Relaxed structures from a DFT study of interstitial Hf near the interface of monoclinic HfO2(001) on amorphous SiO2

They can include metastable forms and reference structures, such as a clean host or a free molecule. Learned potentials proposed many of the starting structures, and made any amorphous part.

A periodic cell (Hf51O178Si39, charge +4), relaxed in r2SCAN:
268
Lattice="11.4649 0 0 0.1224 11.5557 0 0 0 26.6217" pbc="T T T"
O 10.486 1.898 0.067
O 6.368 3.456 0.059
O 1.557 6.868 0.075
O 7.885 8.914 0.068
O 7.369 0.923 0.159
O 0.913 9.38 0.33
O 3.879 10.822 0.271
O 2.899 2.345 0.541
O 5.519 6.992 0.503
O 9.712 5.293 0.592
Hf 3.615 6.567 0.659
Hf 10.028 9.049 0.996
Hf 0.862 2.254 1.092
Hf 7.816 4.494 1.141
Hf 5.612 11.506 1.195
Hf 9.208 0.868 1.377
Hf 4.514 3.239 1.445
Hf 0.204 5.602 1.581
Hf 6.853 7.891 1.597
Hf 2.363 10.14 1.648
O 1.302 0.381 1.762
O 8.461 2.815 1.82
O 3.771 5.028 1.886
O 6.054 9.729 1.879
O 10.806 7.436 1.971
O 5.477 1.577 2.331
O 7.802 6.157 2.343
O 3.305 8.409 2.276
O 10.165 10.753 2.367
O 0.972 3.762 2.47
O 10.804 1.736 2.642
O 8.669 8.66 2.618
O 6.327 4.072 2.658
O 4.071 11.059 2.734
O 1.708 6.265 2.811
O 7.92 0.497 2.98
O 3.555 2.888 3.215
O 10.419 5.16 3.183
O 5.85 7.533 3.344
O 1.288 9.79 3.302
Hf 0.207 0.08 3.688
Hf 7.171 2.379 3.676
Hf 9.544 6.998 3.695
Hf 4.886 9.323 3.734
Hf 2.606 4.675 3.79
Hf 10.888 3.376 4.136
Hf 1.767 7.929 4.129
Hf 8.66 10.318 4.078
Hf 3.958 1.097 4.162
Hf 6.325 5.695 4.171
O 1.962 0.783 4.414
O 6.665 9.967 4.449
O 8.894 2.987 4.471
O 4.353 5.333 4.519
O 11.252 7.561 4.554
O 5.888 1.375 4.981
O 8.252 5.964 5.024
O 3.656 8.271 5.039
O 10.546 10.602 4.992
O 1.323 3.651 5.08
O 11.174 1.504 5.288
O 6.645 3.817 5.311
O 8.975 8.441 5.3
O 4.404 10.748 5.317
O 2.092 6.105 5.398
O 8.273 11.411 5.781
O 3.6 2.092 5.925
O 10.513 4.41 5.895
O 1.382 8.963 5.897
O 5.975 6.665 5.969
Hf 1.578 1.761 6.345
Hf 6.29 10.978 6.317
Hf 8.511 4.078 6.357
Hf 3.953 6.365 6.408
Hf 10.863 8.638 6.365
Hf 9.894 0.445 6.725
Hf 5.355 2.798 6.764
Hf 0.772 5.088 6.835
Hf 7.715 7.384 6.792
Hf 3.11 9.676 6.755
O 2.155 11.468 7.021
O 8.997 2.274 7.123
O 6.772 9.18 7.096
O 4.432 4.583 7.169
O 11.337 6.883 7.226
O 6.217 1.065 7.624
O 10.894 10.302 7.601
O 1.664 3.363 7.705
O 8.584 5.677 7.704
O 4.026 7.983 7.707
O 0.097 1.304 7.925
O 4.793 10.536 7.913
O 7.027 3.639 7.97
O 2.46 5.922 8.034
O 9.36 8.214 7.998
O 8.786 0.074 8.452
O 4.302 2.464 8.533
O 2.022 9.319 8.491
O 11.147 4.715 8.589
O 6.664 7.049 8.626
Hf 7.915 1.891 8.93
Hf 1.092 11.131 8.901
Hf 3.336 4.236 9.027
Hf 5.669 8.833 8.963
Hf 10.22 6.535 9.095
Hf 4.693 0.619 9.312
Hf 0.156 2.912 9.412
Hf 9.371 9.839 9.389
Hf 7.091 5.237 9.469
Hf 2.485 7.574 9.494
O 2.7 0.295 9.648
O 7.388 9.532 9.742
O 9.636 2.429 9.863
O 5.097 4.9 9.888
O 0.529 7.086 9.924
O 6.591 0.872 10.244
O 11.259 10.158 10.181
O 2.029 3.207 10.309
O 8.976 5.359 10.335
O 4.438 7.765 10.369
O 0.461 1.015 10.549
O 7.332 3.315 10.537
O 5.134 10.264 10.51
O 2.843 5.634 10.664
O 9.688 7.936 10.701
O 4.314 1.645 11.072
O 2.106 8.83 11.109
O 8.974 10.986 11.117
O 11.248 3.882 11.254
O 6.721 6.145 11.5
Hf 2.307 1.244 11.565
Hf 9.206 3.628 11.614
Hf 7.053 10.498 11.628
Hf 4.704 5.927 11.689
Hf 0.098 8.239 11.737
Hf 6.124 2.221 11.827
Hf 10.64 0.001 11.865
Hf 3.864 9.481 11.916
Hf 1.547 4.617 12.087
O 2.999 11.143 12.306
O 7.519 8.81 12.401
O 5.009 3.896 12.522
Hf 8.364 7.065 12.482
O 1.445 6.876 12.604
O 11.009 9.834 12.689
O 9.64 1.678 12.79
O 7.216 0.682 12.875
O 2.553 2.92 12.875
O 3.999 7.702 12.991
O 7.615 3.077 13.068
O 9.312 4.986 13.062
O 5.423 10.54 13.097
O 0.727 0.703 13.156
O 10.442 7.101 13.208
O 3.265 5.406 13.326
O 4.802 1.634 13.61
Si 4.004 3.139 13.602
Si 2.699 6.91 13.636
Si 8.259 1.705 13.674
O 0.422 4.782 13.664
Si 10.542 5.596 13.958
Si 5.029 0.081 14.272
O 1.604 9.895 14.296
O 7.954 6.937 14.412
Si 0.853 11.366 14.511
O 10.771 11.101 14.98
O 3.902 3.524 15.123
O 2.28 7.476 15.088
O 3.888 11.168 15.11
O 8.231 1.637 15.289
O 6.163 0.225 15.393
O 8.972 9.12 15.375
O 10.315 5.38 15.538
Si 1.608 8.881 15.582
O 1.494 0.463 15.801
Si 8.201 7.737 15.792
Si 10.294 9.853 15.925
O 11.523 8.775 16.022
Si 6.912 1.359 16.262
O 6.067 2.746 16.401
Si 2.909 11.203 16.388
Si 4.691 3.604 16.53
O 6.803 8.01 16.534
O 2.481 9.658 16.721
O 4.874 5.182 16.818
O 9.067 7.006 16.976
Si 10.232 5.894 17.072
O 9.956 10.458 17.366
O 0.191 6.532 17.502
O 3.692 3.007 17.634
O 3.454 0.373 17.662
O 7.144 0.754 17.741
O 4.618 7.675 17.804
Si 4.23 6.108 17.994
Si 6.122 8.285 17.963
O 2.644 5.942 18.105
O 9.941 4.764 18.236
O 6.272 9.866 18.214
Si 3.175 1.755 18.488
O 1.585 1.831 18.729
Si 1.215 6.325 18.729
Si 7.024 11.138 18.864
Si 10.024 10.645 18.952
O 10.838 0.354 19.284
O 6.718 7.505 19.29
O 4.927 5.56 19.357
O 8.493 10.803 19.477
O 1.334 7.673 19.603
O 10.724 9.351 19.634
Si 10.68 4.386 19.658
O 0.638 5.155 19.69
Si 0.383 1.507 19.761
O 4.016 1.794 19.873
O 10.937 2.818 19.894
O 5.916 0.015 20.078
Si 6.155 6.245 20.135
Si 0.637 8.904 20.338
O 7.321 5.175 20.429
O 1.737 10.106 20.389
Si 4.777 0.802 20.894
O 9.806 4.814 20.971
O 1.115 1.03 21.156
Si 2.065 11.229 21.507
Si 8.337 4.709 21.587
O 5.542 6.607 21.62
O 3.678 11.494 21.589
O 0.259 8.53 21.893
O 5.626 1.549 22.086
O 7.934 3.19 22.091
O 5.604 4.055 22.608
Si 6.508 2.731 22.726
Si 5.141 5.584 22.79
O 8.196 5.733 22.889
O 1.429 10.643 22.923
O 3.591 5.514 23.16
Si 0.471 9.362 23.24
O 10.542 9.807 23.951
Si 7.416 6.452 24.092
O 1.505 4.823 24.218
O 5.867 6.093 24.159
O 7.547 8.063 24.152
O 10.002 0.752 24.334
O 6.825 2.28 24.312
O 3.411 3.016 24.333
O 10.974 3.117 24.373
Si 3.08 4.631 24.407
O 1.118 8.378 24.377
O 3.623 11.104 24.462
O 8.077 10.55 24.585
O 10.6 5.624 24.76
Si 9.658 10.832 24.796
Si 0.192 4.442 24.992
Si 10.996 1.714 25.122
Si 7.3 9.266 25.185
Hf 3.115 1.377 25.287
O 5.713 9.66 25.418
O 1.086 1.329 25.51
Si 4.123 9.977 25.468
O 8.053 5.941 25.552
O 3.626 5.192 25.838
O 3.224 8.62 25.844
Si 6.524 2.02 25.853
Si 9.639 6.238 25.868
Si 1.54 8.284 25.896
O 10.09 7.745 26.088
O 5.053 1.349 26.157
O 9.872 10.813 26.442
O 0.558 4.179 26.592

A periodic cell (Hf51O178Si39, charge +2), relaxed in r2SCAN:
268
Lattice="11.4649 0 0 0.1224 11.5557 0 0 0 26.6217" pbc="T T T"
O 6.46 3.615 0.043
O 7.446 1.047 0.06
O 10.445 1.919 0.052
O 1.246 6.72 0.148
O 7.893 9.002 0.146
O 3.542 11.262 0.221
O 0.619 9.314 0.447
O 9.665 5.322 0.583
O 5.509 6.966 0.587
O 2.823 2.449 0.664
Hf 3.58 6.669 0.706
Hf 10.015 9.061 1.017
Hf 5.332 11.424 1.005
Hf 0.826 2.22 1.112
Hf 7.836 4.519 1.216
Hf 9.165 0.884 1.347
Hf 4.523 3.205 1.478
Hf 2.379 10.07 1.487
Hf 0.165 5.574 1.577
Hf 6.825 7.934 1.639
O 1.196 0.311 1.724
O 5.885 9.693 1.833
O 8.451 2.818 1.87
O 3.705 5.004 1.868
O 10.675 7.384 1.983
O 5.427 1.467 2.318
O 7.758 6.168 2.419
O 10.101 10.747 2.369
O 0.93 3.753 2.495
O 3.272 8.387 2.499
O 10.776 1.729 2.652
O 6.3 4.046 2.697
O 8.617 8.668 2.685
O 3.969 10.998 2.713
O 1.643 6.269 2.841
O 7.954 0.525 3.028
O 10.336 5.123 3.208
O 1.248 9.763 3.237
O 3.585 2.896 3.274
O 5.854 7.553 3.406
Hf 0.216 0.025 3.628
Hf 7.152 2.344 3.672
Hf 9.519 6.988 3.711
Hf 4.826 9.314 3.739
Hf 2.591 4.679 3.762
Hf 3.955 1.058 4.103
Hf 10.865 3.353 4.125
Hf 1.772 7.959 4.108
Hf 8.641 10.333 4.057
Hf 6.307 5.69 4.178
O 1.945 0.791 4.386
O 6.641 10.004 4.429
O 8.861 2.974 4.504
O 4.33 5.369 4.514
O 11.235 7.572 4.551
O 5.868 1.352 4.992
O 10.525 10.585 4.99
O 1.303 3.645 5.082
O 8.225 5.945 5.074
O 3.65 8.26 5.127
O 11.16 1.484 5.295
O 6.612 3.804 5.332
O 8.953 8.42 5.342
O 4.371 10.743 5.317
O 2.073 6.091 5.414
O 8.26 11.395 5.813
O 3.591 2.052 5.917
O 10.496 4.393 5.915
O 1.364 8.994 5.889
O 5.961 6.641 6.009
Hf 1.571 1.753 6.308
Hf 8.49 4.068 6.349
Hf 10.852 8.636 6.344
Hf 6.279 10.971 6.291
Hf 3.931 6.367 6.403
Hf 9.893 0.437 6.694
Hf 5.326 2.776 6.734
Hf 0.759 5.077 6.805
Hf 7.708 7.37 6.787
Hf 3.097 9.667 6.753
O 2.137 11.462 7.024
O 8.986 2.261 7.131
O 6.747 9.165 7.095
O 4.395 4.56 7.155
O 11.32 6.875 7.224
O 6.205 1.059 7.627
O 10.878 10.3 7.606
O 1.653 3.359 7.701
O 8.573 5.667 7.735
O 4.005 7.974 7.751
O 0.09 1.303 7.931
O 4.781 10.531 7.915
O 7.016 3.635 7.974
O 2.447 5.922 8.043
O 9.353 8.207 8.025
O 8.788 0.074 8.467
O 4.289 2.454 8.536
O 1.998 9.311 8.496
O 11.145 4.715 8.602
O 6.661 7.048 8.654
Hf 7.912 1.886 8.912
Hf 1.081 11.13 8.885
Hf 3.326 4.228 9.005
Hf 5.666 8.826 8.953
Hf 10.222 6.53 9.088
Hf 4.694 0.613 9.293
Hf 0.154 2.908 9.39
Hf 7.096 5.226 9.446
Hf 9.369 9.847 9.368
Hf 2.487 7.568 9.477
O 2.698 0.279 9.654
O 7.388 9.531 9.745
O 9.633 2.434 9.867
O 5.095 4.906 9.874
O 0.526 7.096 9.927
O 6.587 0.86 10.242
O 11.251 10.149 10.184
O 2.023 3.197 10.306
O 8.97 5.363 10.359
O 4.434 7.757 10.383
O 0.459 1.008 10.55
O 7.327 3.31 10.531
O 5.132 10.255 10.512
O 2.835 5.624 10.659
O 9.685 7.917 10.737
O 4.312 1.635 11.07
O 2.105 8.835 11.111
O 8.97 10.977 11.127
O 11.249 3.883 11.258
Hf 2.309 1.234 11.549
O 6.723 6.142 11.521
Hf 9.208 3.639 11.6
Hf 7.054 10.484 11.62
Hf 4.71 5.931 11.664
Hf 0.102 8.238 11.734
Hf 6.125 2.213 11.806
Hf 3.856 9.478 11.908
Hf 10.761 11.547 11.853
Hf 1.548 4.609 12.069
O 3.006 11.148 12.327
O 7.525 8.8 12.412
O 5.011 3.884 12.505
Hf 8.385 7.06 12.461
O 1.453 6.879 12.604
O 11.017 9.835 12.701
O 9.642 1.668 12.789
O 7.212 0.679 12.873
O 2.55 2.912 12.867
O 4.007 7.711 12.997
O 7.613 3.078 13.053
O 9.329 4.969 13.087
O 5.428 10.531 13.101
O 0.714 0.691 13.165
O 10.462 7.091 13.222
O 3.279 5.403 13.312
O 4.799 1.627 13.61
Si 4.005 3.133 13.58
Si 2.713 6.904 13.624
Si 8.257 1.709 13.654
O 0.446 4.782 13.671
Si 10.561 5.588 13.972
Si 5.03 0.078 14.264
O 1.618 9.882 14.299
O 8.013 6.952 14.423
Si 0.852 11.348 14.508
O 10.786 11.069 15.024
O 3.908 3.528 15.101
O 2.309 7.459 15.09
O 3.905 11.158 15.127
O 8.227 1.66 15.274
O 6.166 0.232 15.388
O 8.974 9.134 15.504
O 10.359 5.369 15.564
Si 1.629 8.859 15.575
O 1.501 0.456 15.793
Si 8.226 7.713 15.823
O 11.544 8.716 16.001
Si 10.342 9.826 15.985
Si 6.918 1.368 16.245
O 6.048 2.739 16.422
Si 2.908 11.195 16.388
Si 4.668 3.599 16.52
O 6.809 7.944 16.547
O 2.481 9.649 16.722
O 4.848 5.176 16.816
O 9.077 6.96 17.009
Si 10.26 5.867 17.104
O 0.203 6.532 17.55
O 10.145 10.416 17.459
O 3.638 3 17.597
O 3.432 0.368 17.674
O 7.206 0.754 17.71
O 4.616 7.682 17.798
Si 4.238 6.113 18.001
Si 6.123 8.291 17.955
O 6.301 9.879 18.144
O 2.654 5.952 18.152
O 9.987 4.739 18.283
Si 3.171 1.756 18.494
O 1.594 1.825 18.808
Si 1.229 6.344 18.778
Si 7.065 11.133 18.82
Si 10.085 10.637 19.04
O 4.971 5.569 19.343
O 6.696 7.567 19.317
O 10.836 0.385 19.403
O 8.519 10.774 19.451
O 1.35 7.703 19.632
Si 10.7 4.409 19.737
O 4.078 1.829 19.833
O 0.657 5.185 19.752
O 10.75 9.377 19.816
Si 0.411 1.519 19.872
O 5.956 0.019 20.019
O 10.987 2.849 20.019
Si 6.151 6.295 20.161
Si 0.699 8.913 20.445
O 1.785 10.127 20.433
O 7.353 5.271 20.455
Si 4.854 0.841 20.85
O 9.815 4.887 21.022
O 1.168 1.019 21.247
O 3.771 11.502 21.518
O 5.489 6.648 21.616
Si 2.163 11.23 21.556
Si 8.341 4.845 21.657
O 5.737 1.588 21.998
O 0.44 8.514 22.009
O 7.937 3.338 22.183
O 5.523 4.076 22.492
Si 6.489 2.812 22.726
Si 5.074 5.598 22.768
O 8.164 5.93 22.899
O 1.668 10.602 23.006
O 3.522 5.538 23.111
Si 0.679 9.338 23.368
O 10.751 9.838 24.022
O 5.821 6.035 24.142
Si 7.323 6.555 24.139
O 1.424 4.947 24.223
Si 4.65 10.13 24.244
O 3.999 0.099 24.26
O 10.081 0.756 24.297
O 6.728 2.369 24.305
O 11.001 3.124 24.338
O 7.288 8.166 24.273
Si 2.999 4.759 24.43
O 3.348 3.165 24.502
O 1.283 8.373 24.528
O 8.245 10.507 24.505
O 10.496 5.595 24.751
Si 9.787 10.839 24.809
Si 0.146 4.466 25.004
Si 11.011 1.743 25.128
Si 7.332 9.427 25.281
Hf 3.128 1.441 25.411
O 1.081 1.34 25.543
O 7.996 6.038 25.56
O 5.873 10.184 25.557
O 3.528 5.479 25.781
Si 6.546 2.158 25.88
Si 9.588 6.276 25.862
O 10.033 7.786 26.048
Si 1.384 8.202 26.117
O 5.042 1.656 26.322
O 9.886 10.853 26.451
O 0.487 4.139 26.591
O 2.929 8.573 26.564

A periodic cell (Hf51O178Si39), relaxed in r2SCAN:
268
Lattice="11.4649 0 0 0.1224 11.5557 0 0 0 26.6217" pbc="T T T"
O 2.881 8.515 0.013
O 3.72 11.099 0.023
O 10.518 1.785 0.07
O 1.182 6.675 0.145
O 7.914 8.9 0.113
O 5.982 4.084 0.157
O 0.617 9.28 0.489
O 9.615 5.27 0.567
O 5.455 7.02 0.605
O 7.423 0.18 0.712
O 2.901 2.394 0.724
Hf 3.559 6.655 0.779
Hf 10.009 9.016 0.989
Hf 5.618 11.428 0.98
Hf 0.88 2.167 1.114
Hf 7.768 4.389 1.127
Hf 9.137 0.78 1.366
Hf 4.604 3.17 1.523
Hf 2.477 10.058 1.466
Hf 0.148 5.531 1.554
Hf 6.844 7.887 1.623
O 1.27 0.263 1.714
O 8.357 2.691 1.875
O 3.683 4.95 1.884
O 5.898 9.633 1.885
O 10.657 7.33 1.976
O 5.489 1.431 2.427
O 7.761 6.096 2.375
O 10.146 10.683 2.376
O 0.967 3.744 2.486
O 3.318 8.348 2.52
O 10.882 1.712 2.692
O 8.627 8.636 2.701
O 3.971 10.976 2.709
O 6.323 3.998 2.753
O 1.651 6.262 2.817
O 10.37 5.088 3.225
O 1.304 9.731 3.233
O 8.173 0.555 3.301
O 3.607 2.868 3.363
O 5.905 7.517 3.439
Hf 0.372 11.536 3.612
Hf 7.19 2.298 3.712
Hf 2.61 4.647 3.737
Hf 9.528 6.94 3.684
Hf 4.861 9.288 3.724
Hf 3.991 1.017 4.094
Hf 10.905 3.313 4.113
Hf 6.339 5.646 4.146
Hf 1.793 7.932 4.086
Hf 8.685 10.282 4.082
O 1.966 0.758 4.401
O 6.669 10 4.447
O 8.902 3.015 4.511
O 4.35 5.363 4.508
O 11.244 7.556 4.54
O 10.574 10.535 5.015
O 5.897 1.294 5.06
O 1.326 3.604 5.095
O 8.239 5.905 5.075
O 3.668 8.217 5.136
O 11.174 1.445 5.321
O 4.384 10.694 5.326
O 6.631 3.756 5.363
O 2.083 6.053 5.411
O 8.971 8.366 5.364
O 10.529 4.363 5.944
O 1.385 8.952 5.898
O 8.302 11.262 5.926
O 3.617 1.983 5.963
O 5.986 6.583 6.031
Hf 1.597 1.716 6.297
Hf 8.521 4.043 6.338
Hf 10.873 8.605 6.33
Hf 6.299 10.941 6.294
Hf 3.957 6.337 6.377
Hf 9.924 0.398 6.696
Hf 5.346 2.733 6.733
Hf 3.119 9.629 6.735
Hf 0.786 5.045 6.789
Hf 7.722 7.334 6.772
O 2.142 11.418 7.034
O 8.988 2.218 7.125
O 4.394 4.517 7.149
O 6.736 9.109 7.1
O 11.335 6.843 7.227
O 10.901 10.264 7.63
O 6.234 1.027 7.667
O 1.673 3.335 7.713
O 8.596 5.646 7.745
O 4.025 7.946 7.758
O 0.117 1.278 7.948
O 4.796 10.509 7.926
O 7.04 3.615 7.987
O 2.467 5.903 8.048
O 9.37 8.183 8.038
O 8.848 0.068 8.52
O 2.02 9.281 8.503
O 4.319 2.431 8.565
O 11.17 4.694 8.62
O 6.683 7.022 8.677
Hf 7.932 1.858 8.907
Hf 5.685 8.796 8.943
Hf 1.103 11.097 8.88
Hf 3.342 4.201 8.99
Hf 10.244 6.505 9.073
Hf 4.721 0.585 9.292
Hf 0.178 2.884 9.379
Hf 7.115 5.195 9.428
Hf 9.392 9.822 9.362
Hf 2.507 7.542 9.46
O 2.719 0.252 9.664
O 7.405 9.528 9.737
O 9.653 2.429 9.871
O 5.11 4.892 9.873
O 0.54 7.088 9.928
O 11.271 10.114 10.205
O 6.608 0.832 10.263
O 2.039 3.17 10.312
O 8.98 5.35 10.368
O 4.445 7.728 10.391
O 7.342 3.285 10.535
O 5.149 10.229 10.517
O 0.474 0.981 10.553
O 2.842 5.596 10.658
O 9.696 7.897 10.751
O 4.332 1.605 11.086
O 2.123 8.827 11.113
O 8.987 10.947 11.15
O 11.267 3.865 11.268
Hf 2.327 1.212 11.539
O 6.734 6.119 11.535
Hf 9.224 3.626 11.589
Hf 4.725 5.919 11.647
Hf 7.069 10.469 11.614
Hf 0.118 8.238 11.724
Hf 6.141 2.196 11.804
Hf 10.772 11.529 11.849
Hf 3.864 9.465 11.904
Hf 1.561 4.592 12.058
O 3.024 11.136 12.35
Hf 8.402 7.043 12.432
O 7.526 8.775 12.399
O 5.019 3.863 12.504
O 1.465 6.878 12.6
O 11.038 9.828 12.721
O 9.655 1.652 12.801
O 7.223 0.67 12.889
O 2.555 2.895 12.863
O 4.019 7.715 13.01
O 7.626 3.073 13.052
O 9.344 4.959 13.08
O 5.453 10.52 13.107
O 0.721 0.682 13.162
O 10.476 7.085 13.225
O 3.293 5.4 13.302
O 4.8 1.612 13.627
Si 4.01 3.114 13.569
Si 2.725 6.897 13.615
Si 8.267 1.706 13.656
O 0.466 4.783 13.677
Si 10.573 5.581 13.961
Si 5.048 0.063 14.267
O 1.63 9.871 14.3
O 8.021 6.953 14.408
Si 0.865 11.337 14.498
O 3.89 3.532 15.084
O 2.318 7.446 15.088
O 3.938 11.104 15.136
O 10.81 11.071 15.054
O 8.225 1.687 15.281
O 6.173 0.248 15.402
O 8.993 9.144 15.49
O 10.34 5.35 15.551
Si 1.636 8.845 15.569
O 1.535 0.459 15.764
Si 8.228 7.728 15.796
O 11.551 8.699 15.993
Si 10.359 9.818 15.995
Si 6.909 1.404 16.245
O 6.022 2.766 16.413
Si 2.92 11.179 16.375
Si 4.631 3.612 16.507
O 6.812 8.013 16.505
O 2.47 9.643 16.724
O 4.811 5.19 16.799
O 9.06 6.962 16.99
Si 10.239 5.862 17.083
O 0.192 6.516 17.51
O 10.166 10.374 17.482
O 3.585 3.005 17.564
O 3.422 0.37 17.657
O 7.2 0.827 17.724
O 4.586 7.737 17.686
Si 6.071 8.399 17.873
Si 4.226 6.172 17.959
O 6.217 9.996 18.033
O 2.646 5.988 18.146
O 9.965 4.746 18.271
Si 3.121 1.757 18.463
O 1.538 1.801 18.766
Si 1.207 6.368 18.752
Si 7.014 11.183 18.801
Si 10.047 10.637 19.057
O 4.993 5.696 19.299
O 6.63 7.76 19.269
O 10.762 0.415 19.404
O 8.463 10.756 19.407
O 1.31 7.753 19.557
Si 10.674 4.434 19.735
O 0.628 5.223 19.74
O 4.019 1.844 19.795
Si 0.373 1.524 19.864
O 10.714 9.41 19.883
O 5.916 0.05 20.013
O 10.982 2.877 20.01
Si 6.116 6.493 20.138
O 7.375 5.546 20.427
Si 0.692 8.928 20.449
O 1.765 10.15 20.418
Si 4.803 0.885 20.838
O 9.774 4.912 21.001
O 1.137 1.027 21.229
O 5.391 6.888 21.55
O 3.737 11.534 21.507
Si 8.299 5.015 21.639
Si 2.138 11.241 21.567
O 5.664 1.741 21.905
O 0.515 8.453 21.994
O 7.745 3.558 22.143
O 5.279 4.291 22.054
Si 6.232 3.092 22.578
Si 4.958 5.763 22.636
O 8.207 6.12 22.857
O 1.619 10.598 22.989
O 3.436 5.75 23.099
Si 0.685 9.291 23.366
O 10.698 9.728 23.92
O 5.839 5.977 23.981
Si 7.288 6.631 24.103
O 6.167 2.937 24.185
O 1.355 5.025 24.215
O 4.077 0.277 24.256
O 10.236 0.653 24.288
O 11.087 3.031 24.331
O 7.138 8.23 24.267
Si 2.942 4.923 24.413
O 3.329 3.339 24.471
O 8.265 10.508 24.52
O 1.27 8.361 24.557
O 10.398 5.462 24.73
Si 9.831 10.765 24.785
Si 4.261 10.283 24.875
Si 0.123 4.414 24.995
Si 11.121 1.661 25.154
Si 7.304 9.469 25.303
Hf 3.304 1.626 25.411
O 7.953 6.095 25.511
O 1.218 1.361 25.576
O 3.466 5.641 25.748
O 5.91 10.252 25.669
Si 6.601 2.78 25.756
Si 9.55 6.22 25.844
O 10.082 7.706 26.03
Si 1.345 8.165 26.149
O 5.262 1.796 26.387
O 9.985 10.741 26.406
O 0.481 4.093 26.582
